Relaxed structures from a DFT study of S on Si's site next to Sn on Si's site in Si (Fd-3m)

They can include metastable forms and reference structures, such as a clean host or a free molecule. Learned potentials proposed many of the starting structures, and made any amorphous part.

A periodic cell (SSi214Sn, charge +1, net moment 1 μB), relaxed in HSE06:
216
Lattice="16.3327 0 0 0 0 16.3327 0 -16.3327 0" pbc="T T T"
Si 11.562 -15.65 0.658
Si 6.127 -15.65 0.682
Si 3.421 -12.911 0.686
Si 8.847 -12.93 0.68
Si 14.292 -12.918 0.679
Si 0.683 -10.206 0.682
Si 6.131 -10.202 0.683
Si 11.566 -10.206 0.681
Si 3.403 -7.486 0.68
Si 8.846 -7.487 0.683
Si 14.29 -7.493 0.681
Si 0.683 -4.771 0.658
Si 6.127 -4.767 0.681
Si 11.55 -4.782 0.701
Si 3.414 -2.041 0.679
Si 8.84 -2.042 0.681
Si 0.786 -15.547 0.826
S 14.182 -2.151 0.79
Si 4.77 -14.288 2.045
Si 10.21 -14.295 2.047
Si 2.045 -11.562 2.045
Si 7.488 -11.568 2.044
Si 12.928 -11.565 2.044
Si 4.764 -8.845 2.044
Si 10.206 -8.847 2.043
Si 15.653 -8.849 2.044
Si 2.038 -6.123 2.047
Si 7.485 -6.126 2.043
Si 12.927 -6.138 2.044
Si 4.768 -3.405 2.044
Si 10.195 -3.405 2.044
Si 7.484 -0.68 2.044
Si 15.651 -14.24 2.084
Si 15.703 -3.472 2.112
Si 2.093 -0.681 2.084
Si 12.861 -0.63 2.111
Si 8.845 -15.653 3.403
Si 3.434 -15.645 3.435
Si 14.314 -15.65 3.41
Si 0.687 -12.899 3.435
Si 6.128 -12.927 3.406
Si 11.571 -12.931 3.401
Si 3.406 -10.205 3.406
Si 8.847 -10.208 3.404
Si 14.29 -10.206 3.406
Si 0.68 -7.488 3.403
Si 6.125 -7.486 3.404
Si 11.564 -7.491 3.408
Si 3.402 -4.762 3.401
Si 8.842 -4.769 3.408
Si 14.271 -4.782 3.421
Si 11.55 -2.062 3.421
Si 0.683 -2.019 3.41
Si 6.127 -2.042 3.406
Si 2.046 -14.287 4.772
Si 7.487 -14.289 4.766
Si 12.925 -14.295 4.762
Si 4.765 -11.568 4.766
Si 10.208 -11.569 4.763
Si 15.65 -11.551 4.782
Si 2.044 -8.846 4.766
Si 7.486 -8.847 4.764
Si 12.929 -8.847 4.765
Si 4.764 -6.124 4.763
Si 10.206 -6.126 4.765
Si 15.658 -6.13 4.769
Si 2.038 -3.408 4.762
Si 7.485 -3.404 4.765
Si 12.927 -3.405 4.777
Si 4.781 -0.682 4.782
Si 10.203 -0.675 4.769
Si 15.655 -0.677 4.781
Si 11.569 -15.653 6.127
Si 0.687 -15.646 6.134
Si 6.133 -15.65 6.133
Si 3.406 -12.926 6.13
Si 8.847 -12.928 6.124
Si 14.292 -12.93 6.125
Si 0.683 -10.2 6.133
Si 6.125 -10.207 6.126
Si 11.568 -10.208 6.125
Si 3.405 -7.485 6.124
Si 8.846 -7.487 6.126
Si 14.288 -7.487 6.126
Si 0.68 -4.764 6.127
Si 6.125 -4.765 6.125
Si 11.564 -4.769 6.13
Si 3.403 -2.041 6.125
Si 8.846 -2.044 6.126
Si 14.29 -2.042 6.132
Si 4.765 -14.29 7.489
Si 10.206 -14.289 7.485
Si 15.652 -14.288 7.488
Si 2.043 -11.568 7.489
Si 7.486 -11.568 7.486
Si 12.928 -11.568 7.484
Si 4.764 -8.847 7.486
Si 10.207 -8.847 7.486
Si 15.652 -8.844 7.483
Si 2.044 -6.127 7.485
Si 7.486 -6.126 7.486
Si 12.929 -6.126 7.486
Si 4.764 -3.405 7.484
Si 10.206 -3.404 7.486
Si 15.653 -3.405 7.488
Si 2.045 -0.681 7.488
Si 7.488 -0.681 7.483
Si 12.928 -0.68 7.488
Si 3.404 -15.652 8.848
Si 8.838 -15.65 8.839
Si 14.289 -15.65 8.845
Si 0.681 -12.929 8.848
Si 6.124 -12.928 8.848
Si 11.566 -12.927 8.844
Si 3.404 -10.209 8.848
Si 8.846 -10.207 8.846
Si 14.289 -10.202 8.841
Si 0.683 -7.494 8.839
Si 6.125 -7.487 8.846
Si 11.568 -7.486 8.847
Si 3.406 -4.767 8.844
Si 8.847 -4.765 8.847
Si 14.29 -4.767 8.845
Si 0.683 -2.044 8.845
Si 6.131 -2.044 8.841
Si 11.566 -2.042 8.845
Si 2.04 -14.292 10.21
Si 7.483 -14.29 10.207
Si 12.926 -14.288 10.201
Si 4.763 -11.57 10.209
Si 10.206 -11.568 10.207
Si 15.652 -11.558 10.197
Si 2.043 -8.85 10.207
Si 7.486 -8.847 10.207
Si 12.928 -8.845 10.207
Si 4.765 -6.127 10.207
Si 10.208 -6.124 10.208
Si 15.65 -6.143 10.19
Si 2.045 -3.406 10.201
Si 7.488 -3.405 10.207
Si 12.928 -3.405 10.204
Si 4.775 -0.681 10.197
Si 10.19 -0.682 10.19
Si 15.652 -0.68 10.2
Si 11.537 -15.646 11.538
Si 0.687 -4.796 11.538
Si 0.675 -15.658 11.568
Si 6.124 -15.652 11.568
Si 3.401 -12.932 11.57
Si 8.842 -12.926 11.565
Si 14.285 -12.912 11.55
Si 0.681 -10.209 11.568
Si 6.124 -10.209 11.567
Si 11.566 -10.205 11.566
Si 3.406 -7.491 11.565
Si 8.847 -7.485 11.567
Si 14.292 -7.486 11.569
Si 6.128 -4.767 11.566
Si 11.57 -4.762 11.57
Si 3.421 -2.047 11.55
Si 8.846 -2.041 11.569
Si 14.292 -2.041 11.557
Si 4.761 -14.292 12.931
Si 10.2 -14.287 12.926
Si 15.65 -14.268 12.907
Si 2.04 -11.571 12.931
Si 7.483 -11.568 12.929
Si 12.926 -11.562 12.927
Si 4.765 -8.85 12.929
Si 10.206 -8.846 12.928
Si 15.652 -8.849 12.927
Si 2.046 -6.133 12.926
Si 7.487 -6.127 12.928
Si 12.925 -6.123 12.934
Si 4.77 -3.406 12.927
Si 10.21 -3.408 12.934
Si 15.651 -3.445 12.879
Si 2.065 -0.682 12.907
Si 7.483 -0.681 12.927
Si 12.888 -0.681 12.879
Si 14.146 -15.547 14.186
Si 0.785 -2.187 14.186
Si 3.404 -15.658 14.297
Si 8.838 -15.646 14.285
Si 0.675 -12.929 14.297
Si 6.124 -12.929 14.291
Si 11.537 -12.899 14.284
Si 3.404 -10.209 14.291
Si 8.838 -10.2 14.288
Si 14.289 -10.206 14.289
Si 0.686 -7.495 14.285
Si 6.132 -7.494 14.288
Si 11.569 -7.488 14.292
Si 3.434 -4.796 14.284
Si 8.845 -4.764 14.292
Si 14.314 -4.771 14.289
Si 6.127 -2.044 14.289
Si 11.561 -2.019 14.289
Si 10.203 -6.13 15.646
Si 15.655 -6.142 15.649
Si 12.86 -3.473 15.601
Si 10.191 -0.677 15.649
Sn 15.719 -0.614 15.586
Si 2.065 -14.268 15.654
Si 7.484 -14.288 15.653
Si 12.888 -14.24 15.653
Si 4.775 -11.558 15.652
Si 10.19 -11.551 15.654
Si 15.652 -11.561 15.652
Si 2.045 -8.849 15.653
Si 7.488 -8.844 15.653
Si 12.928 -8.849 15.652
Si 4.781 -6.143 15.654
Si 2.093 -3.445 15.653
Si 7.484 -3.405 15.652
Si 4.772 -0.68 15.652

A periodic cell (SSi214Sn, charge +2), relaxed in HSE06:
216
Lattice="16.3327 0 0 0 0 16.3327 0 -16.3327 0" pbc="T T T"
Si 11.566 -15.65 0.683
Si 0.682 -15.649 0.686
Si 6.122 -15.65 0.676
Si 3.406 -12.927 0.68
Si 8.846 -12.929 0.682
Si 14.289 -12.927 0.683
Si 0.681 -10.212 0.676
Si 6.126 -10.207 0.681
Si 11.568 -10.207 0.682
Si 3.405 -7.488 0.683
Si 8.846 -7.487 0.681
Si 14.289 -7.483 0.676
Si 0.68 -4.767 0.682
Si 6.127 -4.766 0.683
Si 11.566 -4.767 0.68
Si 3.406 -2.041 0.682
Si 8.851 -2.042 0.676
Si 14.288 -2.043 0.686
Si 4.767 -14.288 2.038
Si 10.207 -14.289 2.042
Si 15.651 -14.287 2.04
Si 2.044 -11.56 2.034
Si 7.486 -11.568 2.041
Si 12.928 -11.568 2.042
Si 15.65 -8.855 2.034
Si 4.766 -8.847 2.042
Si 10.206 -8.847 2.041
Si 2.043 -6.128 2.041
Si 7.486 -6.127 2.042
Si 12.927 -6.128 2.038
Si 4.767 -3.404 2.041
Si 10.199 -3.405 2.034
Si 15.651 -3.407 2.039
Si 2.046 -0.679 2.039
Si 7.493 -0.678 2.034
Si 12.926 -0.68 2.04
Si 3.406 -15.649 3.395
Si 8.852 -15.65 3.405
Si 14.289 -15.65 3.396
Si 0.679 -12.912 3.385
Si 6.127 -12.928 3.4
Si 11.568 -12.929 3.402
Si 3.405 -10.206 3.4
Si 8.846 -10.207 3.401
Si 14.289 -10.213 3.405
Si 0.682 -7.498 3.39
Si 6.125 -7.486 3.402
Si 11.567 -7.488 3.4
Si 3.404 -4.765 3.401
Si 8.845 -4.766 3.4
Si 14.288 -4.767 3.395
Si 0.683 -2.044 3.391
Si 6.137 -2.043 3.39
Si 11.552 -2.04 3.385
Si 2.051 -14.258 4.73
Si 15.645 -6.145 4.743
Si 12.896 -3.412 4.731
Si 4.784 -0.674 4.743
Si 15.654 -0.682 4.746
Si 7.489 -14.288 4.76
Si 12.931 -14.292 4.761
Si 4.769 -11.564 4.759
Si 10.207 -11.569 4.761
Si 15.655 -11.574 4.769
Si 12.927 -8.85 4.76
Si 2.043 -8.848 4.761
Si 7.485 -8.847 4.761
Si 4.764 -6.125 4.763
Si 10.203 -6.13 4.758
Si 2.039 -3.4 4.756
Si 7.487 -3.404 4.761
Si 10.213 -0.683 4.769
Si 0.68 -15.613 6.066
Si 6.132 -15.649 6.121
Si 11.576 -15.641 6.133
Si 3.408 -12.922 6.119
Si 8.847 -12.927 6.121
Si 14.28 -12.937 6.133
Si 0.68 -10.206 6.121
Si 6.127 -10.206 6.122
Si 11.566 -10.208 6.121
Si 3.404 -7.487 6.123
Si 8.845 -7.488 6.122
Si 14.288 -7.493 6.121
Si 0.687 -4.793 6.095
Si 6.126 -4.765 6.123
Si 11.56 -4.769 6.119
Si 3.432 -2.048 6.095
Si 8.845 -2.041 6.121
Si 14.252 -2.041 6.066
Si 15.501 -3.517 7.371
Si 2.156 -0.529 7.371
Si 4.797 -14.258 7.477
Si 10.203 -14.29 7.486
Si 15.686 -14.288 7.489
Si 2.051 -11.559 7.477
Si 7.494 -11.56 7.483
Si 12.929 -11.564 7.486
Si 10.199 -8.855 7.483
Si 4.767 -8.848 7.485
Si 15.651 -8.849 7.482
Si 12.896 -6.158 7.477
Si 2.039 -6.132 7.489
Si 7.487 -6.128 7.485
Si 4.771 -3.4 7.489
Si 10.198 -3.412 7.477
Si 7.488 -0.679 7.482
Si 12.927 -0.715 7.489
Si 3.461 -15.613 8.847
Si 8.842 -15.649 8.845
Si 14.234 -15.595 8.827
Si 0.682 -12.903 8.845
Si 6.143 -12.912 8.848
Si 11.563 -12.924 8.836
Si 3.406 -10.206 8.847
Si 8.851 -10.212 8.847
Si 14.288 -10.203 8.845
Si 0.683 -7.497 8.845
Si 6.137 -7.498 8.845
Si 11.551 -7.503 8.848
Si 3.432 -4.793 8.84
Si 8.845 -4.767 8.847
Si 14.252 -4.822 8.847
Sn 0.769 -2.13 8.758
Si 6.136 -2.044 8.845
Si 11.542 -2.043 8.845
Si 2.038 -14.288 10.174
Si 7.488 -14.287 10.209
Si 12.907 -14.268 10.243
Si 4.759 -11.574 10.205
Si 10.209 -11.57 10.213
Si 15.651 -11.554 10.209
Si 7.493 -8.855 10.21
Si 2.045 -8.849 10.209
Si 12.926 -8.849 10.208
Si 4.784 -6.145 10.215
Si 10.213 -6.12 10.205
Si 15.654 -6.143 10.206
Si 7.488 -3.407 10.209
Si 12.927 -3.4 10.174
Si 4.782 -0.682 10.206
Si 10.193 -0.679 10.209
S 15.551 -0.579 10.309
Si 2.156 -3.517 10.359
Si 0.7 -15.595 11.626
Si 6.131 -15.65 11.571
Si 11.543 -15.648 11.573
Si 3.395 -12.937 11.58
Si 8.844 -12.927 11.571
Si 14.287 -12.904 11.573
Si 0.682 -10.203 11.572
Si 6.122 -10.213 11.571
Si 11.566 -10.205 11.57
Si 3.406 -7.493 11.572
Si 8.852 -7.483 11.571
Si 14.289 -7.492 11.571
Si 0.68 -4.822 11.608
Si 6.132 -4.767 11.572
Si 11.576 -4.756 11.58
Si 14.234 -2.061 11.626
Si 3.461 -2.041 11.608
Si 8.842 -2.043 11.572
Si 4.766 -14.292 12.929
Si 10.198 -14.281 12.94
Si 2.041 -11.564 12.931
Si 7.485 -11.568 12.932
Si 12.92 -11.559 12.94
Si 4.767 -8.85 12.933
Si 10.207 -8.846 12.932
Si 15.651 -8.849 12.934
Si 7.489 -6.128 12.933
Si 12.931 -6.127 12.929
Si 10.203 -3.402 12.931
Si 15.686 -3.4 12.933
Si 2.038 -0.715 12.933
Si 7.488 -0.68 12.934
Si 15.617 -14.268 12.953
Si 2.051 -6.158 12.963
Si 4.797 -3.412 12.963
Si 12.907 -0.645 12.953
Si 8.844 -15.65 14.294
Si 3.395 -15.641 14.284
Si 14.287 -15.648 14.317
Si 0.691 -12.924 14.296
Si 6.125 -12.929 14.292
Si 11.565 -12.926 14.295
Si 3.406 -10.208 14.294
Si 8.846 -10.207 14.292
Si 14.29 -10.205 14.294
Si 0.679 -7.503 14.308
Si 6.127 -7.488 14.293
Si 11.568 -7.486 14.292
Si 3.408 -4.769 14.299
Si 8.847 -4.767 14.294
Si 14.28 -4.756 14.284
Si 11.563 -2.052 14.297
Si 0.682 -2.043 14.318
Si 6.142 -2.04 14.308
Si 15.655 -6.12 15.647
Si 4.758 -0.683 15.647
Si 2.041 -14.29 15.657
Si 7.485 -14.289 15.653
Si 12.92 -14.281 15.662
Si 4.766 -11.569 15.653
Si 10.205 -11.566 15.655
Si 15.647 -11.57 15.651
Si 2.044 -8.855 15.661
Si 7.486 -8.847 15.654
Si 12.928 -8.846 15.653
Si 4.769 -6.13 15.657
Si 10.208 -6.127 15.652
Si 2.051 -3.411 15.662
Si 7.494 -3.405 15.661
Si 12.929 -3.402 15.657
Si 10.209 -0.675 15.651
Si 15.651 -0.679 15.667

A periodic cell (SSi214Sn, charge +2), relaxed in HSE06:
216
Lattice="16.3327 0 0 0 0 16.3327 0 -16.3327 0" pbc="T T T"
Si 11.565 -15.655 0.646
Si 0.677 -4.767 0.646
Si 6.127 -15.648 0.682
Si 3.423 -12.91 0.687
Si 8.852 -12.935 0.678
Si 14.293 -12.912 0.678
Si 0.684 -10.206 0.682
Si 6.132 -10.2 0.683
Si 11.565 -10.206 0.681
Si 3.397 -7.48 0.678
Si 8.848 -7.485 0.685
Si 14.29 -7.501 0.682
Si 6.126 -4.768 0.681
Si 11.546 -4.787 0.716
Si 3.42 -2.04 0.678
Si 8.832 -2.043 0.682
Si 0.795 -15.538 0.831
S 14.19 -2.143 0.782
Si 4.771 -14.287 2.044
Si 2.045 -11.562 2.044
Si 7.49 -11.572 2.044
Si 12.928 -11.563 2.044
Si 15.654 -8.852 2.045
Si 4.761 -8.842 2.044
Si 10.205 -8.849 2.043
Si 12.926 -6.151 2.045
Si 7.483 -6.128 2.043
Si 4.77 -3.405 2.044
Si 10.182 -3.406 2.045
Si 7.481 -0.679 2.045
Si 10.215 -14.299 2.052
Si 15.652 -14.233 2.08
Si 2.033 -6.118 2.052
Si 15.672 -3.46 2.099
Si 2.1 -0.681 2.08
Si 12.873 -0.661 2.099
Si 8.842 -15.653 3.403
Si 14.325 -15.655 3.406
Si 3.436 -15.643 3.436
Si 0.69 -12.897 3.436
Si 6.128 -12.927 3.405
Si 11.57 -12.927 3.401
Si 3.406 -10.205 3.405
Si 8.846 -10.209 3.404
Si 14.29 -10.206 3.407
Si 0.68 -7.491 3.403
Si 6.124 -7.487 3.404
Si 11.559 -7.496 3.412
Si 3.405 -4.762 3.401
Si 8.837 -4.774 3.412
Si 14.256 -4.787 3.426
Si 11.546 -2.077 3.426
Si 0.677 -2.007 3.406
Si 6.126 -2.042 3.407
Si 2.047 -14.285 4.772
Si 7.486 -14.288 4.766
Si 12.919 -14.299 4.757
Si 4.766 -11.567 4.765
Si 10.207 -11.569 4.765
Si 15.651 -11.551 4.781
Si 2.045 -8.847 4.766
Si 7.484 -8.848 4.765
Si 12.928 -8.849 4.766
Si 4.764 -6.126 4.765
Si 10.204 -6.129 4.768
Si 15.663 -6.13 4.769
Si 2.033 -3.414 4.757
Si 7.483 -3.404 4.766
Si 12.926 -3.406 4.79
Si 4.781 -0.682 4.781
Si 10.202 -0.67 4.769
Si 15.653 -0.679 4.79
Si 11.568 -15.653 6.129
Si 0.689 -15.643 6.135
Si 6.133 -15.649 6.133
Si 3.408 -12.925 6.13
Si 8.846 -12.928 6.125
Si 14.294 -12.935 6.119
Si 0.683 -10.2 6.133
Si 6.125 -10.208 6.126
Si 11.567 -10.209 6.125
Si 3.405 -7.486 6.125
Si 8.844 -7.489 6.128
Si 14.286 -7.485 6.123
Si 0.68 -4.765 6.129
Si 6.124 -4.766 6.125
Si 11.559 -4.774 6.134
Si 3.397 -2.039 6.119
Si 8.848 -2.047 6.123
Si 14.29 -2.043 6.139
Si 4.766 -14.289 7.488
Si 10.205 -14.288 7.485
Si 15.652 -14.288 7.488
Si 2.044 -11.567 7.488
Si 7.485 -11.568 7.486
Si 12.928 -11.572 7.481
Si 4.765 -8.847 7.486
Si 10.207 -8.848 7.487
Si 15.652 -8.842 7.481
Si 2.045 -6.128 7.485
Si 7.484 -6.126 7.487
Si 12.928 -6.128 7.488
Si 4.761 -3.405 7.481
Si 10.205 -3.404 7.488
Si 15.654 -3.406 7.491
Si 2.045 -0.681 7.488
Si 7.49 -0.68 7.481
Si 12.927 -0.679 7.491
Si 3.406 -15.651 8.846
Si 8.838 -15.649 8.839
Si 14.29 -15.648 8.844
Si 0.682 -12.927 8.846
Si 6.124 -12.928 8.847
Si 11.566 -12.927 8.843
Si 3.405 -10.208 8.847
Si 8.845 -10.208 8.846
Si 14.289 -10.2 8.839
Si 0.683 -7.495 8.839
Si 6.125 -7.487 8.846
Si 11.567 -7.487 8.848
Si 3.406 -4.767 8.843
Si 8.846 -4.766 8.848
Si 14.29 -4.768 8.845
Si 0.684 -2.043 8.844
Si 6.132 -2.044 8.839
Si 11.565 -2.042 8.845
Si 2.043 -14.29 10.206
Si 7.484 -14.289 10.205
Si 12.927 -14.288 10.201
Si 4.764 -11.569 10.207
Si 10.206 -11.567 10.206
Si 15.654 -11.557 10.195
Si 2.044 -8.849 10.205
Si 7.485 -8.848 10.207
Si 12.928 -8.842 10.21
Si 4.766 -6.126 10.206
Si 10.207 -6.126 10.207
Si 15.651 -6.142 10.19
Si 2.045 -3.406 10.201
Si 7.49 -3.405 10.21
Si 12.928 -3.405 10.201
Si 4.776 -0.679 10.195
Si 10.19 -0.682 10.19
Si 15.654 -0.679 10.197
Si 11.535 -15.643 11.536
Si 14.284 -12.91 11.548
Si 0.689 -4.797 11.536
Si 3.423 -2.048 11.548
Si 0.678 -15.655 11.562
Si 6.126 -15.651 11.566
Si 3.403 -12.93 11.568
Si 8.842 -12.925 11.564
Si 0.682 -10.207 11.566
Si 6.124 -10.208 11.566
Si 11.566 -10.205 11.565
Si 3.408 -7.491 11.564
Si 8.846 -7.486 11.566
Si 14.294 -7.481 11.574
Si 6.128 -4.767 11.565
Si 11.57 -4.762 11.566
Si 8.852 -2.039 11.574
Si 14.293 -2.04 11.551
Si 4.765 -14.29 12.928
Si 10.199 -14.285 12.924
Si 15.658 -14.262 12.9
Si 2.043 -11.568 12.928
Si 7.484 -11.567 12.927
Si 12.927 -11.562 12.926
Si 4.766 -8.849 12.927
Si 10.205 -8.847 12.926
Si 15.652 -8.849 12.927
Si 2.047 -6.133 12.924
Si 7.486 -6.128 12.926
Si 12.919 -6.118 12.938
Si 4.771 -3.406 12.926
Si 10.215 -3.414 12.938
Si 15.652 -3.442 12.872
Si 2.071 -0.674 12.9
Si 7.484 -0.681 12.927
Si 12.891 -0.681 12.872
Si 14.14 -15.538 14.176
Si 0.795 -2.193 14.176
Si 3.41 -15.655 14.294
Si 8.837 -15.643 14.282
Si 0.678 -12.923 14.294
Si 6.126 -12.927 14.29
Si 11.535 -12.897 14.282
Si 3.406 -10.207 14.29
Si 8.838 -10.2 14.288
Si 14.29 -10.206 14.287
Si 0.689 -7.496 14.282
Si 6.133 -7.495 14.288
Si 11.568 -7.491 14.292
Si 3.436 -4.797 14.282
Si 8.842 -4.765 14.292
Si 14.325 -4.767 14.294
Si 6.127 -2.043 14.287
Si 11.566 -2.007 14.294
Si 2.071 -14.262 15.646
Si 15.654 -11.558 15.65
Si 10.202 -6.13 15.641
Si 12.873 -3.46 15.633
Si 4.775 -0.679 15.65
Sn 15.74 -0.592 15.563
Si 7.484 -14.288 15.652
Si 12.891 -14.233 15.653
Si 4.776 -11.557 15.65
Si 10.19 -11.551 15.653
Si 12.927 -8.852 15.65
Si 2.045 -8.849 15.652
Si 7.49 -8.842 15.652
Si 15.653 -6.152 15.651
Si 4.781 -6.142 15.653
Si 2.1 -3.442 15.653
Si 7.481 -3.406 15.65
Si 10.181 -0.679 15.651

A periodic cell (SSi214Sn), relaxed in HSE06:
216
Lattice="16.3327 0 0 0 0 16.3327 0 -16.3327 0" pbc="T T T"
Si 6.127 -15.651 0.682
Si 11.562 -15.65 0.665
Si 3.421 -12.911 0.684
Si 8.845 -12.927 0.68
Si 14.292 -12.923 0.679
Si 0.682 -10.205 0.682
Si 6.131 -10.202 0.682
Si 11.568 -10.205 0.68
Si 3.406 -7.488 0.68
Si 8.845 -7.487 0.681
Si 14.291 -7.486 0.68
Si 0.683 -4.77 0.665
Si 6.128 -4.765 0.68
Si 11.554 -4.779 0.691
Si 3.409 -2.04 0.679
Si 8.847 -2.042 0.68
Si 0.781 -15.552 0.82
S 14.177 -2.155 0.795
Si 4.77 -14.288 2.045
Si 10.21 -14.295 2.041
Si 2.045 -11.562 2.045
Si 7.487 -11.566 2.042
Si 12.929 -11.566 2.042
Si 4.767 -8.846 2.042
Si 10.208 -8.846 2.042
Si 15.652 -8.846 2.042
Si 2.038 -6.123 2.041
Si 7.486 -6.125 2.042
Si 12.927 -6.128 2.044
Si 4.767 -3.404 2.042
Si 10.205 -3.406 2.044
Si 7.487 -0.681 2.042
Si 15.652 -14.246 2.085
Si 15.72 -3.48 2.121
Si 2.086 -0.68 2.085
Si 12.853 -0.613 2.12
Si 8.849 -15.653 3.401
Si 3.433 -15.647 3.432
Si 14.307 -15.649 3.41
Si 0.686 -12.9 3.432
Si 6.129 -12.927 3.404
Si 11.572 -12.934 3.399
Si 3.406 -10.204 3.404
Si 8.848 -10.207 3.402
Si 14.291 -10.205 3.403
Si 0.679 -7.484 3.401
Si 6.126 -7.484 3.402
Si 11.567 -7.488 3.404
Si 3.399 -4.761 3.399
Si 8.845 -4.765 3.404
Si 14.28 -4.778 3.417
Si 11.555 -2.053 3.417
Si 0.684 -2.026 3.41
Si 6.128 -2.042 3.403
Si 2.045 -14.288 4.77
Si 7.489 -14.29 4.763
Si 12.931 -14.294 4.762
Si 4.765 -11.568 4.765
Si 10.211 -11.569 4.761
Si 15.651 -11.551 4.781
Si 2.042 -8.844 4.763
Si 7.487 -8.846 4.763
Si 12.929 -8.846 4.764
Si 4.764 -6.122 4.761
Si 10.209 -6.124 4.762
Si 15.655 -6.127 4.766
Si 2.039 -3.402 4.762
Si 7.486 -3.404 4.764
Si 12.927 -3.406 4.767
Si 4.782 -0.682 4.781
Si 10.206 -0.678 4.766
Si 15.658 -0.675 4.773
Si 11.571 -15.653 6.123
Si 0.685 -15.648 6.132
Si 6.133 -15.65 6.132
Si 3.406 -12.927 6.129
Si 8.849 -12.928 6.122
Si 14.291 -12.927 6.127
Si 0.683 -10.199 6.132
Si 6.126 -10.207 6.124
Si 11.569 -10.207 6.123
Si 3.404 -7.484 6.122
Si 8.847 -7.485 6.124
Si 14.29 -7.487 6.126
Si 0.68 -4.762 6.123
Si 6.126 -4.763 6.123
Si 11.567 -4.766 6.126
Si 3.406 -2.042 6.127
Si 8.846 -2.043 6.125
Si 14.291 -2.041 6.124
Si 4.765 -14.29 7.488
Si 10.208 -14.29 7.483
Si 15.652 -14.288 7.488
Si 2.043 -11.568 7.488
Si 7.487 -11.569 7.485
Si 12.929 -11.566 7.485
Si 4.764 -8.846 7.485
Si 10.208 -8.846 7.485
Si 15.651 -8.845 7.484
Si 2.042 -6.125 7.483
Si 7.487 -6.125 7.485
Si 12.929 -6.125 7.485
Si 4.767 -3.404 7.485
Si 10.208 -3.404 7.485
Si 15.652 -3.403 7.485
Si 2.045 -0.681 7.488
Si 7.488 -0.682 7.483
Si 12.93 -0.681 7.485
Si 3.404 -15.653 8.848
Si 14.289 -15.651 8.844
Si 8.84 -15.65 8.838
Si 0.68 -12.929 8.848
Si 6.124 -12.929 8.847
Si 11.567 -12.927 8.843
Si 3.404 -10.208 8.847
Si 8.847 -10.207 8.845
Si 14.289 -10.202 8.84
Si 0.683 -7.493 8.838
Si 6.126 -7.486 8.845
Si 11.569 -7.484 8.846
Si 3.406 -4.765 8.843
Si 8.848 -4.764 8.846
Si 14.291 -4.765 8.844
Si 0.682 -2.043 8.844
Si 6.131 -2.044 8.84
Si 11.568 -2.042 8.844
Si 2.039 -14.294 10.211
Si 7.483 -14.29 10.206
Si 12.927 -14.288 10.201
Si 4.762 -11.57 10.209
Si 10.207 -11.568 10.206
Si 15.651 -11.557 10.196
Si 2.043 -8.849 10.207
Si 7.487 -8.846 10.207
Si 12.929 -8.847 10.205
Si 4.765 -6.126 10.206
Si 10.211 -6.122 10.208
Si 15.65 -6.142 10.189
Si 2.045 -3.406 10.201
Si 7.486 -3.404 10.204
Si 12.929 -3.404 10.205
Si 4.775 -0.681 10.196
Si 10.191 -0.682 10.189
Si 15.652 -0.681 10.201
Si 11.539 -15.647 11.539
Si 0.686 -4.794 11.539
Si 0.673 -15.659 11.571
Si 6.124 -15.653 11.568
Si 3.4 -12.933 11.571
Si 8.843 -12.927 11.565
Si 14.287 -12.911 11.55
Si 0.68 -10.209 11.568
Si 6.124 -10.208 11.567
Si 11.567 -10.204 11.565
Si 3.406 -7.49 11.565
Si 8.849 -7.484 11.567
Si 14.291 -7.489 11.565
Si 6.128 -4.765 11.565
Si 11.572 -4.761 11.573
Si 3.421 -2.046 11.55
Si 8.844 -2.042 11.565
Si 14.292 -2.041 11.562
Si 4.76 -14.294 12.933
Si 10.201 -14.288 12.927
Si 15.646 -14.271 12.91
Si 2.039 -11.573 12.933
Si 7.483 -11.568 12.929
Si 12.927 -11.563 12.927
Si 4.765 -8.849 12.929
Si 10.208 -8.844 12.929
Si 15.652 -8.849 12.927
Si 2.044 -6.132 12.927
Si 7.489 -6.124 12.929
Si 12.93 -6.123 12.933
Si 4.77 -3.406 12.927
Si 10.209 -3.402 12.932
Si 15.652 -3.446 12.885
Si 2.062 -0.687 12.91
Si 7.484 -0.681 12.927
Si 12.886 -0.681 12.885
Si 14.152 -15.553 14.191
Si 0.78 -2.181 14.191
Si 3.4 -15.659 14.298
Si 8.84 -15.648 14.287
Si 0.674 -12.933 14.298
Si 6.124 -12.929 14.291
Si 11.539 -12.9 14.286
Si 3.403 -10.209 14.291
Si 8.84 -10.2 14.288
Si 14.289 -10.205 14.29
Si 0.684 -7.493 14.287
Si 6.133 -7.493 14.288
Si 11.571 -7.484 14.292
Si 3.432 -4.793 14.286
Si 8.849 -4.762 14.292
Si 14.306 -4.771 14.287
Si 6.127 -2.043 14.29
Si 11.561 -2.027 14.287
Si 10.205 -6.127 15.649
Si 15.658 -6.134 15.646
Si 12.849 -3.483 15.581
Si 10.199 -0.675 15.646
Sn 15.712 -0.621 15.592
Si 2.062 -14.271 15.658
Si 7.484 -14.288 15.652
Si 12.886 -14.247 15.652
Si 4.775 -11.557 15.653
Si 10.191 -11.551 15.654
Si 15.652 -11.563 15.652
Si 2.045 -8.849 15.652
Si 7.488 -8.845 15.653
Si 12.93 -8.846 15.652
Si 4.782 -6.142 15.653
Si 2.086 -3.446 15.652
Si 7.487 -3.403 15.652
Si 4.77 -0.681 15.652
